Relaxed structures from a DFT study of the etch step *ZrF5 + HCl(g) → *ZrF5-Cl + H (on 1 O) (HCl splitting its H-Cl bond) on fluorinated monoclinic ZrO2(-111), with 18.0 F per nm²

They can include metastable forms, forms that only their symmetry keeps from distorting, and reference structures, such as a clean host or a free molecule. Many lattices were held, and may come from another functional. Learned potentials proposed many of the starting structures, and made any amorphous part.

A slab (1 Cl, 48 F, 1 H, 48 O and 36 Zr atoms), relaxed in r2SCAN+rVV10 with the first 48 atoms held:
134
Lattice="11.9703 0 0 -4.9808 11.1149 0 0 0 27.5" pbc="T T F"
F 9.416 1.998 6.005
F 3.769 5.708 6.004
F -1.879 9.416 6
F 6.556 1.361 6.582
F 0.907 5.067 6.582
F 7.224 8.771 6.582
F 2.499 2.951 6.812
F 8.819 6.657 6.812
F 3.168 10.36 6.813
F -0.054 2.424 6.918
F 6.268 6.127 6.92
F 0.618 9.832 6.919
F 1.662 0.015 7.116
F 7.983 3.722 7.116
F 2.332 7.427 7.116
F 10.669 0.321 7.457
F 5.018 4.027 7.456
F -0.633 7.733 7.457
Zr 9.733 2.516 7.792
Zr 4.082 6.221 7.793
Zr -1.568 9.925 7.79
O 4.276 0.652 7.855
O -1.375 4.358 7.854
O 4.945 8.062 7.856
Zr 6.382 0.217 8.083
Zr 0.73 3.923 8.081
Zr 7.05 7.628 8.082
Zr 3.832 2.529 8.253
Zr -1.818 6.235 8.253
Zr 4.502 9.94 8.254
F 8.421 0.907 8.529
F 2.77 4.612 8.528
F -2.88 8.319 8.529
Zr 0.496 0.382 8.725
Zr 6.815 4.087 8.724
Zr 1.165 7.793 8.724
F 1.828 2.098 8.913
F 8.149 5.802 8.914
F 2.499 9.507 8.915
O 5.924 2.207 8.965
O 0.273 5.912 8.964
O 6.593 9.617 8.966
O -0.662 2.122 9.224
O 5.658 5.827 9.225
O 0.008 9.533 9.225
O 8.57 3.279 9.473
O 2.92 6.984 9.473
O -2.73 10.69 9.473
O 3.851 2.962 10.197
O -1.797 6.674 10.196
O 4.523 10.374 10.212
O 6.664 0.245 10.53
O 1.002 3.944 10.509
O 7.323 7.657 10.518
O 0.222 0.288 10.844
O 6.546 3.989 10.841
O 0.894 7.701 10.84
Zr 5.552 2.021 11.129
Zr -0.091 5.725 11.123
Zr 6.224 9.435 11.146
O 4.251 0.462 11.306
Zr -0.286 2.362 11.339
O -1.404 4.167 11.302
Zr 6.037 6.069 11.335
O 4.922 7.872 11.32
Zr 0.391 9.775 11.342
Zr 8.609 3.544 11.537
Zr 2.954 7.241 11.545
Zr -2.693 10.953 11.547
O 9.719 1.736 11.568
O 4.069 5.44 11.555
O -1.575 9.15 11.569
Zr 2.768 3.883 11.747
Zr -2.875 7.589 11.746
Zr 8.432 0.167 11.776
O 1.777 1.909 12.032
O 8.096 5.614 12.028
O 2.456 9.312 12.04
O 7.325 1.955 12.392
O 1.664 5.66 12.363
O -3.973 9.371 12.374
O 4.473 2.939 12.677
O -1.174 6.632 12.677
O 5.142 10.336 12.733
O -0.247 2.65 13.403
O 6.057 6.316 13.403
O 0.432 10.052 13.406
O 2.662 0.09 13.665
O 8.966 3.786 13.657
O 3.317 7.46 13.656
F 0.175 0.122 13.95
O 2.397 3.702 13.897
O -3.244 7.39 13.889
O 3.067 11.093 13.937
F 6.493 3.807 13.963
F 0.839 7.513 13.963
Zr 1.508 1.828 14.143
Zr 7.823 5.531 14.141
Zr 2.182 9.217 14.146
F 5.538 1.309 14.356
F -0.105 4.989 14.359
F 6.249 8.661 14.356
Zr 4.48 3.372 14.634
Zr -1.161 7.06 14.626
Zr 7.61 1.998 14.709
Zr 5.194 10.771 14.7
Zr 1.946 5.689 14.791
Zr -3.671 9.38 14.788
O 9.699 1.55 14.931
O 4.042 5.253 15.024
O -1.559 8.951 14.967
Zr -1.414 3.391 15.104
Zr 4.908 7.089 15.102
Zr -0.728 10.806 15.112
F 3.281 1.883 15.436
F -2.358 5.562 15.427
F 3.995 9.224 15.381
F 0.318 2.147 15.756
F 6.664 5.889 15.758
F 1.029 9.595 15.767
F 8.408 3.423 15.972
F 2.736 7.174 15.978
F 6.693 10.282 16.017
F -2.818 10.831 15.997
F 5.79 3.011 16.083
F 0.186 6.648 16.066
F 7.313 0.907 16.267
F 1.768 4.516 16.277
F 8.206 8.178 16.269
F 4.606 0.225 16.889
F -1.087 3.882 16.897
F 5.247 7.614 16.887
H 8.447 0.457 17.624
Cl 4.664 11.099 17.739

A slab (1 Cl, 48 F, 1 H, 48 O and 36 Zr atoms), relaxed in r2SCAN+rVV10 with the first 48 atoms held:
134
Lattice="11.9703 0 0 -4.9808 11.1149 0 0 0 27.5" pbc="T T F"
F 9.416 1.998 6.005
F 3.769 5.708 6.004
F -1.879 9.416 6
F 6.556 1.361 6.582
F 0.907 5.067 6.582
F 7.224 8.771 6.582
F 2.499 2.951 6.812
F 8.819 6.657 6.812
F 3.168 10.36 6.813
F -0.054 2.424 6.918
F 6.268 6.127 6.92
F 0.618 9.832 6.919
F 1.662 0.015 7.116
F 7.983 3.722 7.116
F 2.332 7.427 7.116
F 10.669 0.321 7.457
F 5.018 4.027 7.456
F -0.633 7.733 7.457
Zr 9.733 2.516 7.792
Zr 4.082 6.221 7.793
Zr -1.568 9.925 7.79
O 4.276 0.652 7.855
O -1.375 4.358 7.854
O 4.945 8.062 7.856
Zr 6.382 0.217 8.083
Zr 0.73 3.923 8.081
Zr 7.05 7.628 8.082
Zr 3.832 2.529 8.253
Zr -1.818 6.235 8.253
Zr 4.502 9.94 8.254
F 8.421 0.907 8.529
F 2.77 4.612 8.528
F -2.88 8.319 8.529
Zr 0.496 0.382 8.725
Zr 6.815 4.087 8.724
Zr 1.165 7.793 8.724
F 1.828 2.098 8.913
F 8.149 5.802 8.914
F 2.499 9.507 8.915
O 5.924 2.207 8.965
O 0.273 5.912 8.964
O 6.593 9.617 8.966
O -0.662 2.122 9.224
O 5.658 5.827 9.225
O 0.008 9.533 9.225
O 8.57 3.279 9.473
O 2.92 6.984 9.473
O -2.73 10.69 9.473
O 3.83 2.971 10.208
O -1.809 6.62 10.204
O 4.527 10.385 10.189
O 6.628 0.253 10.524
O 0.981 3.916 10.51
O 7.356 7.652 10.525
O 0.242 0.276 10.818
O 6.54 4.011 10.845
O 0.895 7.713 10.842
Zr -0.069 5.695 11.11
Zr 6.232 9.422 11.129
Zr 5.501 2.055 11.166
O 4.925 7.866 11.237
O 4.216 0.474 11.335
Zr -0.335 2.293 11.327
Zr 6.038 6.077 11.334
Zr 0.393 9.793 11.369
O 9.653 1.738 11.492
O -1.356 4.108 11.504
Zr 2.957 7.255 11.53
Zr 8.587 3.559 11.558
O 4.084 5.452 11.573
O -1.572 9.162 11.601
Zr -2.7 10.958 11.56
Zr 8.411 0.165 11.718
Zr 2.779 3.887 11.791
Zr -2.866 7.571 11.751
O 2.474 9.347 12.037
O 1.719 1.961 12.102
O 8.117 5.618 12.053
O 1.673 5.663 12.346
O 7.259 1.992 12.368
O -3.97 9.39 12.41
O -1.143 6.623 12.624
O 5.174 10.283 12.647
O 4.438 2.963 12.733
O -0.456 1.515 13.39
O 6.145 6.47 13.393
O 0.57 10.267 13.411
O 3.337 7.488 13.57
O 2.547 0.075 13.735
O 8.754 3.713 13.684
F 0.872 7.642 13.835
O 8.229 0.178 13.901
O 2.279 3.7 13.943
O -3.158 7.355 13.919
Zr 2.28 9.268 14.15
Zr 1.38 1.806 14.162
Zr 7.815 5.523 14.186
F 6.341 3.884 14.268
F -0.038 5.04 14.376
F 5.506 1.514 14.533
Zr 5.407 11.08 14.505
Zr 7.64 2.122 14.58
Zr -1.075 6.997 14.557
F 6.449 8.948 14.591
Zr 4.292 3.438 14.799
Zr 1.962 5.804 14.752
O -1.342 8.933 14.77
Zr -3.396 9.348 14.754
O 4.04 5.408 14.878
Zr 4.953 7.243 15.039
F 4.153 9.31 15.06
F 0.473 0.058 15.171
Zr -0.601 10.864 15.19
O 9.646 1.771 15.398
F 3.122 1.818 15.489
F -2.316 5.595 15.533
F 0.138 2.741 15.72
F 6.703 6.096 15.768
F 2.703 7.464 15.818
F 1.128 9.688 15.767
F 0.339 6.775 15.99
F 8.247 3.75 16.098
F -2.408 10.54 16.201
F 7.339 1.235 16.257
H 9.416 1.325 16.253
F 2.011 4.693 16.317
F -3.642 8.296 16.328
Zr -1.607 3.642 16.428
F 5.396 10.777 16.432
F 5.165 3.319 16.488
F 4.833 0.37 16.904
F 5.095 7.62 16.878
F -0.703 4.919 17.456
Cl 9.946 2.372 18.328

A slab (1 Cl, 48 F, 1 H, 48 O and 36 Zr atoms), relaxed in r2SCAN+rVV10 with the first 48 atoms held:
134
Lattice="11.9703 0 0 -4.9808 11.1149 0 0 0 27.5" pbc="T T F"
F 9.416 1.998 6.005
F 3.769 5.708 6.004
F -1.879 9.416 6
F 6.556 1.361 6.582
F 0.907 5.067 6.582
F 7.224 8.771 6.582
F 2.499 2.951 6.812
F 8.819 6.657 6.812
F 3.168 10.36 6.813
F -0.054 2.424 6.918
F 6.268 6.127 6.92
F 0.618 9.832 6.919
F 1.662 0.015 7.116
F 7.983 3.722 7.116
F 2.332 7.427 7.116
F 10.669 0.321 7.457
F 5.018 4.027 7.456
F -0.633 7.733 7.457
Zr 9.733 2.516 7.792
Zr 4.082 6.221 7.793
Zr -1.568 9.925 7.79
O 4.276 0.652 7.855
O -1.375 4.358 7.854
O 4.945 8.062 7.856
Zr 6.382 0.217 8.083
Zr 0.73 3.923 8.081
Zr 7.05 7.628 8.082
Zr 3.832 2.529 8.253
Zr -1.818 6.235 8.253
Zr 4.502 9.94 8.254
F 8.421 0.907 8.529
F 2.77 4.612 8.528
F -2.88 8.319 8.529
Zr 0.496 0.382 8.725
Zr 6.815 4.087 8.724
Zr 1.165 7.793 8.724
F 1.828 2.098 8.913
F 8.149 5.802 8.914
F 2.499 9.507 8.915
O 5.924 2.207 8.965
O 0.273 5.912 8.964
O 6.593 9.617 8.966
O -0.662 2.122 9.224
O 5.658 5.827 9.225
O 0.008 9.533 9.225
O 8.57 3.279 9.473
O 2.92 6.984 9.473
O -2.73 10.69 9.473
O 3.851 2.963 10.197
O -1.799 6.673 10.197
O 4.522 10.374 10.211
O 6.662 0.243 10.527
O 1.002 3.942 10.507
O 7.323 7.656 10.518
O 0.223 0.289 10.843
O 6.545 3.991 10.841
O 0.895 7.701 10.84
Zr 5.555 2.021 11.129
Zr -0.092 5.723 11.121
Zr 6.224 9.435 11.142
O 4.251 0.462 11.31
Zr -0.286 2.362 11.338
O -1.402 4.166 11.301
Zr 6.038 6.068 11.337
O 4.922 7.872 11.324
Zr 0.39 9.774 11.341
Zr 8.607 3.543 11.542
Zr 2.953 7.239 11.545
Zr -2.693 10.952 11.546
O 9.719 1.737 11.568
O 4.071 5.439 11.557
O -1.575 9.149 11.57
Zr 2.768 3.883 11.746
Zr -2.877 7.588 11.747
Zr 8.427 0.174 11.773
O 1.778 1.91 12.035
O 8.094 5.615 12.034
O 2.457 9.312 12.042
O 7.323 1.955 12.385
O 1.663 5.658 12.357
O -3.974 9.371 12.37
O 4.474 2.939 12.678
O -1.173 6.631 12.678
O 5.145 10.346 12.722
O -0.251 2.641 13.405
O 6.059 6.316 13.41
O 0.429 10.048 13.406
O 2.658 0.084 13.667
O 8.988 3.797 13.652
O 3.314 7.447 13.659
O 2.4 3.704 13.901
O -3.243 7.391 13.895
O 3.071 11.096 13.935
F 0.175 0.119 13.956
F 6.498 3.806 13.965
F 0.842 7.512 13.96
Zr 1.509 1.828 14.144
Zr 7.83 5.523 14.15
Zr 2.181 9.218 14.143
F 6.254 8.669 14.347
F 5.536 1.301 14.354
F -0.096 4.987 14.363
Zr 4.484 3.37 14.63
Zr -1.156 7.062 14.624
Zr 5.185 10.776 14.682
Zr 7.596 1.986 14.762
Zr 1.951 5.69 14.802
Zr -3.674 9.383 14.785
O 9.698 1.548 14.985
O 4.052 5.25 15.034
O -1.564 8.949 14.978
Zr -1.415 3.391 15.101
Zr 4.916 7.088 15.095
Zr -0.731 10.803 15.114
F 4.003 9.21 15.35
F 3.286 1.881 15.434
F -2.35 5.573 15.435
F 0.329 2.158 15.758
F 6.664 5.892 15.765
F 1.027 9.593 15.763
F 8.392 3.463 15.96
F 2.755 7.169 15.99
F 6.662 10.292 16.025
F -2.831 10.835 15.998
F 5.805 2.989 16.076
F 0.201 6.65 16.063
F 7.341 0.889 16.284
F 1.781 4.522 16.292
F 8.189 8.199 16.279
F 4.598 0.218 16.892
F -1.095 3.88 16.897
F 5.282 7.67 16.873
Cl 4.453 10.887 17.793
H 5.343 9.987 18.017

A slab (1 Cl, 48 F, 1 H, 48 O and 36 Zr atoms), relaxed in r2SCAN+rVV10 with the first 48 atoms held:
134
Lattice="11.9703 0 0 -4.9808 11.1149 0 0 0 27.5" pbc="T T F"
F 9.416 1.998 6.005
F 3.769 5.708 6.004
F -1.879 9.416 6
F 6.556 1.361 6.582
F 0.907 5.067 6.582
F 7.224 8.771 6.582
F 2.499 2.951 6.812
F 8.819 6.657 6.812
F 3.168 10.36 6.813
F -0.054 2.424 6.918
F 6.268 6.127 6.92
F 0.618 9.832 6.919
F 1.662 0.015 7.116
F 7.983 3.722 7.116
F 2.332 7.427 7.116
F 10.669 0.321 7.457
F 5.018 4.027 7.456
F -0.633 7.733 7.457
Zr 9.733 2.516 7.792
Zr 4.082 6.221 7.793
Zr -1.568 9.925 7.79
O 4.276 0.652 7.855
O -1.375 4.358 7.854
O 4.945 8.062 7.856
Zr 6.382 0.217 8.083
Zr 0.73 3.923 8.081
Zr 7.05 7.628 8.082
Zr 3.832 2.529 8.253
Zr -1.818 6.235 8.253
Zr 4.502 9.94 8.254
F 8.421 0.907 8.529
F 2.77 4.612 8.528
F -2.88 8.319 8.529
Zr 0.496 0.382 8.725
Zr 6.815 4.087 8.724
Zr 1.165 7.793 8.724
F 1.828 2.098 8.913
F 8.149 5.802 8.914
F 2.499 9.507 8.915
O 5.924 2.207 8.965
O 0.273 5.912 8.964
O 6.593 9.617 8.966
O -0.662 2.122 9.224
O 5.658 5.827 9.225
O 0.008 9.533 9.225
O 8.57 3.279 9.473
O 2.92 6.984 9.473
O -2.73 10.69 9.473
O 3.85 2.963 10.2
O -1.799 6.673 10.199
O 4.521 10.373 10.204
O 6.658 0.241 10.52
O 1.005 3.946 10.512
O 7.324 7.654 10.515
O 0.224 0.288 10.842
O 6.543 3.992 10.84
O 0.893 7.698 10.84
Zr 5.555 2.02 11.128
Zr -0.094 5.725 11.125
Zr 6.228 9.431 11.131
O 4.253 0.46 11.314
Zr -0.287 2.362 11.335
O -1.4 4.166 11.299
Zr 6.036 6.067 11.34
O 4.922 7.871 11.322
Zr 0.387 9.77 11.342
Zr 8.604 3.544 11.543
Zr 2.954 7.243 11.547
Zr -2.694 10.95 11.547
O 9.719 1.738 11.565
O 4.068 5.44 11.563
O -1.58 9.146 11.566
Zr 8.42 0.177 11.76
Zr 2.765 3.883 11.75
Zr -2.883 7.587 11.752
O 1.777 1.91 12.038
O 8.09 5.617 12.032
O 2.448 9.311 12.042
O 7.321 1.959 12.376
O 1.666 5.661 12.369
O -3.98 9.367 12.372
O 4.477 2.941 12.682
O -1.175 6.636 12.686
O 5.147 10.347 12.698
O -0.251 2.629 13.405
O 6.056 6.304 13.414
O 0.412 10.015 13.413
O 9.007 3.821 13.643
O 2.672 0.092 13.658
O 3.334 7.482 13.667
O 2.402 3.696 13.907
O -3.253 7.388 13.907
O 3.06 11.09 13.907
F 0.18 0.106 13.965
F 6.505 3.791 13.976
F 0.848 7.496 13.977
Zr 1.514 1.816 14.151
Zr 7.828 5.519 14.153
Zr 2.178 9.217 14.157
F 5.533 1.269 14.339
F 6.22 8.667 14.34
F -0.099 4.98 14.366
Zr 4.493 3.364 14.627
Zr -1.16 7.066 14.631
Zr 5.17 10.777 14.641
Zr 7.573 1.95 14.805
Zr 1.945 5.676 14.81
Zr -3.715 9.371 14.816
O 9.686 1.55 14.952
O 4.047 5.238 15.044
O -1.606 8.945 15.017
Zr -1.422 3.385 15.074
Zr 4.907 7.084 15.108
Zr -0.749 10.788 15.105
F 3.293 1.882 15.437
F -2.343 5.569 15.447
F 3.974 9.282 15.432
F 0.329 2.17 15.755
F 6.66 5.877 15.77
F 1.003 9.574 15.767
F 8.381 3.453 15.952
F 2.743 7.166 15.984
F 6.562 10.298 16.037
F -2.899 10.869 15.973
F 5.838 2.91 16.062
F 0.182 6.64 16.074
F 7.4 0.782 16.282
F 1.755 4.514 16.299
F 8.117 8.195 16.299
F 4.564 0.204 16.885
F -1.148 3.808 16.919
F 5.251 7.634 16.881
H 10.462 2.153 18.074
Cl 10.051 0.948 18.257

A slab (1 Cl, 48 F, 1 H, 48 O and 36 Zr atoms), relaxed in r2SCAN+rVV10 with the first 48 atoms held:
134
Lattice="11.9703 0 0 -4.9808 11.1149 0 0 0 27.5" pbc="T T F"
F 9.416 1.998 6.005
F 3.769 5.708 6.004
F -1.879 9.416 6
F 6.556 1.361 6.582
F 0.907 5.067 6.582
F 7.224 8.771 6.582
F 2.499 2.951 6.812
F 8.819 6.657 6.812
F 3.168 10.36 6.813
F -0.054 2.424 6.918
F 6.268 6.127 6.92
F 0.618 9.832 6.919
F 1.662 0.015 7.116
F 7.983 3.722 7.116
F 2.332 7.427 7.116
F 10.669 0.321 7.457
F 5.018 4.027 7.456
F -0.633 7.733 7.457
Zr 9.733 2.516 7.792
Zr 4.082 6.221 7.793
Zr -1.568 9.925 7.79
O 4.276 0.652 7.855
O -1.375 4.358 7.854
O 4.945 8.062 7.856
Zr 6.382 0.217 8.083
Zr 0.73 3.923 8.081
Zr 7.05 7.628 8.082
Zr 3.832 2.529 8.253
Zr -1.818 6.235 8.253
Zr 4.502 9.94 8.254
F 8.421 0.907 8.529
F 2.77 4.612 8.528
F -2.88 8.319 8.529
Zr 0.496 0.382 8.725
Zr 6.815 4.087 8.724
Zr 1.165 7.793 8.724
F 1.828 2.098 8.913
F 8.149 5.802 8.914
F 2.499 9.507 8.915
O 5.924 2.207 8.965
O 0.273 5.912 8.964
O 6.593 9.617 8.966
O -0.662 2.122 9.224
O 5.658 5.827 9.225
O 0.008 9.533 9.225
O 8.57 3.279 9.473
O 2.92 6.984 9.473
O -2.73 10.69 9.473
O 3.85 2.964 10.201
O -1.799 6.671 10.2
O 4.521 10.375 10.201
O 6.656 0.24 10.515
O 1.004 3.945 10.514
O 7.326 7.65 10.515
O 0.224 0.289 10.841
O 6.544 3.994 10.84
O 0.894 7.699 10.841
Zr 5.557 2.02 11.127
Zr -0.093 5.725 11.126
Zr 6.229 9.43 11.126
O 4.253 0.461 11.313
Zr -0.286 2.361 11.337
O -1.399 4.166 11.312
Zr 6.038 6.066 11.341
O 4.923 7.87 11.315
Zr 0.387 9.771 11.341
Zr 8.605 3.539 11.544
Zr 2.956 7.243 11.547
Zr -2.694 10.951 11.547
O 9.72 1.736 11.566
O 4.07 5.44 11.566
O -1.58 9.147 11.567
Zr 8.418 0.177 11.755
Zr 2.767 3.882 11.753
Zr -2.881 7.589 11.754
O 1.774 1.91 12.041
O 8.098 5.612 12.039
O 2.449 9.317 12.041
O 7.32 1.957 12.366
O 1.668 5.661 12.368
O -3.98 9.368 12.368
O 4.477 2.936 12.686
O -1.174 6.64 12.686
O 5.148 10.346 12.686
O -0.259 2.614 13.412
O 6.064 6.316 13.412
O 0.414 10.02 13.412
O 2.676 0.092 13.658
O 8.996 3.791 13.658
O 3.337 7.49 13.661
O 2.4 3.691 13.909
O -3.252 7.396 13.911
O 3.07 11.101 13.912
F 0.184 0.094 13.975
F 6.507 3.796 13.975
F 0.851 7.502 13.976
Zr 1.515 1.813 14.156
Zr 7.83 5.52 14.153
Zr 2.182 9.221 14.155
F 5.553 1.272 14.354
F -0.096 4.979 14.354
F 6.221 8.681 14.354
Zr 4.497 3.361 14.63
Zr -1.156 7.068 14.632
Zr 5.166 10.771 14.629
Zr 7.59 1.963 14.825
Zr 1.943 5.673 14.812
Zr -3.712 9.374 14.82
O 9.701 1.536 15.025
O 4.049 5.239 15.028
O -1.606 8.947 15.028
Zr -1.414 3.377 15.082
Zr 4.906 7.083 15.108
Zr -0.743 10.79 15.104
F 3.3 1.878 15.437
F -2.348 5.576 15.433
F 3.972 9.281 15.432
F 0.339 2.176 15.764
F 6.661 5.877 15.764
F 1.011 9.581 15.765
F 8.409 3.456 15.981
F 2.746 7.164 15.978
F -2.907 10.875 15.972
F 5.853 2.925 16.064
F 0.189 6.635 16.07
F 6.514 10.338 16.067
F 7.431 0.801 16.31
F 1.773 4.516 16.304
F 8.092 8.216 16.308
F 4.573 0.208 16.881
F -1.06 3.919 16.879
F 5.241 7.613 16.886
H -1.707 4.148 18.666
Cl 9.649 4.278 19.787

A slab (1 Cl, 48 F, 1 H, 48 O and 36 Zr atoms), relaxed in r2SCAN+rVV10 with the first 48 atoms held:
134
Lattice="11.9703 0 0 -4.9808 11.1149 0 0 0 27.5" pbc="T T F"
F 9.416 1.998 6.005
F 3.769 5.708 6.004
F -1.879 9.416 6
F 6.556 1.361 6.582
F 0.907 5.067 6.582
F 7.224 8.771 6.582
F 2.499 2.951 6.812
F 8.819 6.657 6.812
F 3.168 10.36 6.813
F -0.054 2.424 6.918
F 6.268 6.127 6.92
F 0.618 9.832 6.919
F 1.662 0.015 7.116
F 7.983 3.722 7.116
F 2.332 7.427 7.116
F 10.669 0.321 7.457
F 5.018 4.027 7.456
F -0.633 7.733 7.457
Zr 9.733 2.516 7.792
Zr 4.082 6.221 7.793
Zr -1.568 9.925 7.79
O 4.276 0.652 7.855
O -1.375 4.358 7.854
O 4.945 8.062 7.856
Zr 6.382 0.217 8.083
Zr 0.73 3.923 8.081
Zr 7.05 7.628 8.082
Zr 3.832 2.529 8.253
Zr -1.818 6.235 8.253
Zr 4.502 9.94 8.254
F 8.421 0.907 8.529
F 2.77 4.612 8.528
F -2.88 8.319 8.529
Zr 0.496 0.382 8.725
Zr 6.815 4.087 8.724
Zr 1.165 7.793 8.724
F 1.828 2.098 8.913
F 8.149 5.802 8.914
F 2.499 9.507 8.915
O 5.924 2.207 8.965
O 0.273 5.912 8.964
O 6.593 9.617 8.966
O -0.662 2.122 9.224
O 5.658 5.827 9.225
O 0.008 9.533 9.225
O 8.57 3.279 9.473
O 2.92 6.984 9.473
O -2.73 10.69 9.473
O 3.85 2.962 10.2
O -1.799 6.673 10.199
O 4.521 10.373 10.205
O 6.658 0.241 10.521
O 1.005 3.946 10.512
O 7.323 7.654 10.514
O 0.224 0.288 10.842
O 6.544 3.991 10.84
O 0.893 7.698 10.84
Zr 5.557 2.02 11.128
Zr -0.094 5.725 11.125
Zr 6.228 9.431 11.13
O 4.254 0.461 11.314
Zr -0.287 2.362 11.336
O -1.4 4.166 11.3
Zr 6.036 6.067 11.339
O 4.922 7.871 11.321
Zr 0.387 9.77 11.343
Zr 8.605 3.543 11.543
Zr 2.954 7.243 11.547
Zr -2.693 10.951 11.547
O 9.72 1.737 11.566
O 4.067 5.44 11.562
O -1.58 9.147 11.566
Zr 8.42 0.176 11.761
Zr 2.766 3.882 11.75
Zr -2.882 7.588 11.751
O 1.776 1.91 12.038
O 8.091 5.617 12.031
O 2.448 9.312 12.042
O 7.322 1.958 12.377
O 1.666 5.661 12.369
O -3.98 9.368 12.372
O 4.477 2.94 12.683
O -1.176 6.637 12.685
O 5.147 10.346 12.698
O -0.252 2.631 13.405
O 6.055 6.302 13.413
O 0.413 10.017 13.413
O 9.006 3.821 13.644
O 2.673 0.093 13.657
O 3.333 7.481 13.665
O 2.402 3.695 13.907
O -3.253 7.39 13.905
O 3.061 11.088 13.91
F 0.179 0.107 13.964
F 6.507 3.791 13.978
F 0.847 7.497 13.977
Zr 1.514 1.816 14.152
Zr 7.827 5.521 14.151
Zr 2.178 9.217 14.159
F 5.536 1.271 14.343
F 6.219 8.665 14.339
F -0.1 4.982 14.363
Zr 4.493 3.364 14.628
Zr -1.162 7.067 14.631
Zr 5.169 10.776 14.64
Zr 7.577 1.951 14.806
Zr 1.944 5.676 14.807
Zr -3.716 9.372 14.813
O 9.688 1.549 14.95
O 4.045 5.239 15.04
O -1.606 8.946 15.017
Zr -1.422 3.385 15.072
Zr 4.906 7.082 15.107
Zr -0.748 10.788 15.105
F 3.294 1.882 15.437
F -2.347 5.572 15.445
F 3.977 9.279 15.433
F 0.328 2.17 15.756
F 6.66 5.875 15.768
F 1.002 9.573 15.767
F 8.391 3.447 15.957
F 2.74 7.168 15.981
F 6.56 10.296 16.036
F -2.898 10.869 15.971
F 5.836 2.917 16.066
F 0.179 6.642 16.074
F 7.401 0.785 16.285
F 1.755 4.516 16.298
F 8.115 8.195 16.296
F 4.568 0.206 16.884
F -1.127 3.835 16.909
F 5.244 7.616 16.887
H 10.504 2.211 18.084
Cl 10.081 1.007 18.26
